Relaxed structures: I4/m Ti4O5(001) on I4/mmm Sr4P2O(001)

1 cell of Ti4O5(001) on 2 of Sr4P2O(001), with [010] along [1-10]; the film is strained by +2.9% and +2.9% in the plane and −1.2% along its normal. The learned potential PET-MAD placed the film on the substrate, for up to three pairs of terminations. DFT then relaxed up to 6 Å on each side of the interface, with the rest of the substrate held and the rest of the film rigid, and the same atoms of each slab alone.

The interface (36 O, 12 P, 24 Sr and 24 Ti atoms), relaxed in r2SCAN+rVV10:
96
Lattice="4.796 4.796 0 -4.796 4.796 0 0 0 48" pbc="T T F"
Sr 0.003 0.01 7.082
Sr 0.003 4.806 7.082
P 2.391 2.393 7.648
P 2.391 7.189 7.648
O -0.001 4.795 9.674
O 4.795 4.795 9.674
Sr -0.003 2.398 9.794
Sr -2.399 4.796 9.791
Sr 2.397 4.796 9.791
Sr -0.003 7.194 9.794
P -2.398 2.398 12.002
P 2.398 2.398 12.002
Sr 0 0 12.638
Sr 0 4.796 12.638
Sr -2.398 2.398 15.03
Sr 2.398 2.398 15.03
P 0 0 15.666
P 0 4.796 15.666
O -2.398 2.398 17.821
Sr 0 2.398 17.821
O 2.398 2.398 17.821
Sr -2.398 4.796 17.821
Sr 2.398 4.796 17.821
Sr 0 7.194 17.821
P 0 0 19.976
P 0 4.796 19.976
Sr -2.398 2.398 20.612
Sr 2.398 2.398 20.612
Sr 0 0 23.004
Sr 0 4.796 23.004
P -2.398 2.398 23.64
P 2.398 2.398 23.64
O -0.005 4.785 25.504
Sr 2.357 4.947 25.691
O 0 9.575 25.711
Sr 0.178 2.425 25.776
Sr -0.153 7.135 25.803
Sr -2.357 4.611 25.863
P -2.321 2.369 28.038
P -2.396 7.186 28.067
Sr 4.579 4.804 28.204
Sr 0.154 4.649 29.148
O -4.5 4.849 30.489
O -1.698 5.549 30.558
O 0.87 6.781 30.59
Ti 1.316 1.855 30.669
Ti -2.771 3.84 30.714
O 2.147 3.982 30.73
Ti 2.751 6.051 30.715
Ti -1.038 7.477 30.661
O -0.754 2.845 30.756
Ti -1.78 5.843 32.595
Ti 1.161 6.676 32.625
O 1.21 2.14 32.723
Ti -0.622 3.056 32.715
O -2.623 3.864 32.718
Ti 2.033 4.177 32.73
O 0.107 4.894 32.722
O 3.145 5.952 32.718
O -0.838 7.712 32.706
O -0.859 2.87 34.743
O 2.075 3.807 34.735
O -4.656 4.9 34.737
Ti 3.014 5.715 34.747
O -1.718 6.017 34.711
O 1.215 6.974 34.727
Ti -0.713 7.92 34.734
Ti 1.089 1.834 34.76
Ti -2.737 4.151 34.793
Ti 2.049 4.127 36.739
O 0.143 4.901 36.731
Ti -1.763 5.705 36.738
O 1.18 2.133 36.761
Ti -0.75 3.111 36.75
O -2.735 3.825 36.784
O 3.066 5.975 36.785
Ti 1.075 6.672 36.751
O -0.874 7.681 36.759
O 1.977 3.839 38.728
O -1.658 5.96 38.735
O -0.847 2.882 38.799
O -4.647 4.901 38.802
O 1.155 6.931 38.798
Ti 1.129 1.852 38.86
Ti -2.736 4.148 38.852
Ti 3.027 5.67 38.866
Ti -0.814 7.947 38.861
Ti -0.679 3.026 40.7
Ti 2.218 4.047 40.684
Ti -1.928 5.792 40.684
Ti 1.009 6.749 40.701
O 1.158 2.171 40.93
O -2.593 3.811 40.907
O 0.161 4.898 40.91
O 2.935 6.019 40.934
O -0.843 7.625 40.916

The strained slab of I4/m Ti4O5(001) alone (30 O and 24 Ti atoms), relaxed in r2SCAN+rVV10:
54
Lattice="4.796 4.796 0 -4.796 4.796 0 0 0 24" pbc="T T F"
O 0.026 0.171 6.758
O 2.008 3.853 6.784
O -1.918 6.095 6.769
O -1.036 2.883 6.893
O 1.106 7.06 6.882
Ti -2.783 4.215 7.043
Ti 2.83 5.755 7.045
Ti -0.845 7.862 7.048
Ti 0.931 2.062 7.052
Ti 1.929 4.185 8.85
Ti -1.879 5.784 8.838
Ti -0.85 3.201 8.874
Ti 0.941 6.732 8.874
O 1.069 2.21 8.987
O -2.846 3.891 8.996
O 0.024 4.974 8.962
O 2.938 6.052 8.997
O -0.994 7.746 8.978
O -1.866 6.051 10.947
O 0.017 0.17 10.971
Ti 0.942 1.933 11.007
O -1.004 2.928 10.979
O 1.966 3.889 10.953
Ti -2.869 4.198 11.039
Ti 2.911 5.775 11.039
O 1.08 7.019 10.977
Ti -0.853 7.977 11.002
O 1.062 2.203 13.011
Ti -0.868 3.181 13.001
O -2.853 3.895 13.034
Ti 1.93 4.196 12.99
O 0.025 4.971 12.981
Ti -1.882 5.775 12.989
O 2.948 6.045 13.036
Ti 0.957 6.741 13.001
O -0.992 7.75 13.01
O -0.966 2.951 15.049
O 1.859 3.909 14.979
O -1.776 6.03 14.985
O 1.036 7.001 15.049
O 0.03 0.174 15.053
Ti 1.011 1.921 15.11
Ti -2.855 4.217 15.102
Ti 2.908 5.739 15.116
Ti -0.932 8.017 15.112
Ti 2.099 4.116 16.934
Ti -2.047 5.861 16.934
Ti -0.798 3.095 16.95
Ti 0.89 6.818 16.951
O 1.04 2.24 17.18
O -2.711 3.881 17.157
O 0.042 4.968 17.16
O 2.816 6.089 17.184
O -0.961 7.695 17.167
